Relaxed point defects in SiAs4Se8 (P-1)

Each is one defect in a periodic cell, named by the atoms that it adds and removes. Nearby atoms may have rearranged, and its site needn't be the most stable one. Unless it was free, the lattice is the bulk crystal's, which may come from another functional.

One Se vacancy (As24Se47Si6), relaxed in r2SCAN+rVV10:
77
Lattice="8.0217 -8.1906 0.0716 16.0959 -8.033 -11.1609 15.8958 -0.2519 11.0571" pbc="T T T"
Se 23.35 -15.253 -9.685
Se 20.289 -12.754 -9.66
As 24.281 -13.279 -8.671
As 18.161 -10.142 -8.479
Si 21.424 -11.352 -8.231
As 14.701 -8.632 -8.047
Se 25.865 -13.972 -7.006
Se 22.778 -12.61 -6.879
Se 19.953 -10.284 -6.823
Se 16.68 -9.252 -6.813
Se 14.233 -10.355 -4.259
Se 15.272 -6.866 -4.304
Se 12.055 -5.692 -4.259
Se 31.413 -15.114 -4.209
Se 28.138 -14.109 -4.179
Se 25.476 -11.706 -4.229
Se 17.388 -11.526 -4.168
Se 22.294 -10.453 -4.206
As 28.301 -9.788 -3.284
As 12.299 -9.533 -3.072
As 17.203 -7.682 -3.082
As 25.38 -7.661 -3.107
As 20.326 -9.661 -3.046
Si 26.815 -12.857 -2.79
Si 10.699 -4.528 -2.827
As 13.801 -6.061 -2.599
As 7.651 -2.928 -2.579
As 29.873 -14.422 -2.498
As 23.836 -11.172 -2.519
Se 29.001 -8.203 -1.627
Se 28.043 -11.423 -1.494
Se 33.724 -14.072 -1.399
Se 24.701 -9.209 -1.409
Se 21.11 -8.173 -1.353
Se 13.008 -7.981 -1.383
Se 17.584 -5.957 -1.409
Se 9.514 -5.896 -1.419
Se 19.904 -11.357 -1.349
Se 16.431 -9.138 -1.348
Se 23.546 -7.387 1.24
Se 12.045 -5.227 1.218
Se 20.086 -5.225 1.189
Se 22.49 -10.68 1.304
Se 30.407 -10.631 1.317
Se 18.503 -8.322 1.335
Se 2.708 -0.254 1.28
Se 27.204 -8.193 1.389
Se 6.543 -1.783 1.7
As 32.267 -13.57 2.447
As 26.261 -10.17 2.436
As 15.687 -6.41 2.504
Si 13.21 -3.825 2.604
As 10.016 -2.089 2.623
Si 29.225 -12.032 2.688
As 22.759 -8.88 2.938
As 19.476 -6.831 2.938
As 11.629 -6.905 2.951
As 27.838 -6.564 3.034
As 14.911 -8.549 3.722
Se 17.528 -5.733 3.853
Se 11.959 -2.515 4.026
Se 27.868 -10.871 4.129
Se 25.786 -5.942 4.126
Se 14.381 -5.087 4.101
Se 22.543 -5 4.056
Se 24.745 -9.523 4.165
Se 8.957 -1.158 4.556
Se 23.221 -7.205 6.73
Se 14.175 -2.535 6.714
Se 20.011 -5.948 6.802
Se 17.395 -3.584 6.826
As 25.167 -7.916 7.983
Si 18.748 -4.721 8.265
As 21.749 -6.423 8.438
As 15.657 -3.212 8.469
Se 19.931 -3.304 9.62
Se 16.389 -1.227 9.624
